Relaxed crystal structures

Ni4Si8H (P4mm), no spin, relaxed in r2SCAN:
{"group": "P4mm", "cell": {"a": 5.584, "c": 5.138}, "sites": [["Ni", "1a", 0, 0, 0.015], ["Ni", "1b", 0.5, 0.5, -0.0267], ["Ni", "2c", 0.5, 0, 0.4905], ["Si", "4d", 0.2625, 0.2625, 0.2417], ["Si", "4d", 0.2458, 0.2458, 0.7421], ["H", "1a", 0, 0, 0.3049]]}

CoNiSi4 (P4/mmm), no spin, relaxed in r2SCAN:
{"group": "P4/mmm", "cell": {"a": 3.767, "c": 5.344}, "sites": [["Ni", "1a", 0, 0, 0], ["Co", "1d", 0.5, 0.5, 0.5], ["Si", "4i", 0, 0.5, 0.2542]]}

Co2Ni2Si8H (P4mm), no spin, relaxed in r2SCAN:
{"group": "P4mm", "cell": {"a": 5.453, "c": 5.21}, "sites": [["Ni", "1a", 0, 0, 0.005], ["Ni", "1b", 0.5, 0.5, -0.0131], ["Co", "2c", 0.5, 0, 0.4936], ["Si", "4d", 0.2602, 0.2602, 0.25], ["Si", "4d", 0.249, 0.249, 0.7418], ["H", "1a", 0, 0, 0.2868]]}

Ni3Si5As (Imm2), relaxed in r2SCAN:
{"group": "Imm2", "cell": {"a": 3.845, "b": 11.705, "c": 5.473}, "sites": [["Ni", "2a", 0, 0, 0.008], ["Ni", "4d", 0, 0.33, 0.991], ["As", "2b", 0, 0.5, 0.2445], ["Si", "4d", 0, 0.1666, 0.2427], ["Si", "2b", 0, 0.5, 0.7505], ["Si", "4d", 0, 0.1738, 0.7436]]}

Ni4Si8H (Amm2), no spin, relaxed in r2SCAN:
{"group": "Amm2", "cell": {"a": 5.691, "b": 7.588, "c": 7.554}, "sites": [["Ni", "2a", 0, 0, 0], ["Ni", "2a", 0, 0, 0.4909], ["Ni", "4e", 0.5, 0.2464, 0.2357], ["Si", "4c", 0.2496, 0, 0.2438], ["Si", "4c", 0.2811, 0, 0.7525], ["Si", "8f", 0.2488, 0.2495, 0.9884], ["H", "2a", 0, 0, 0.6981]]}
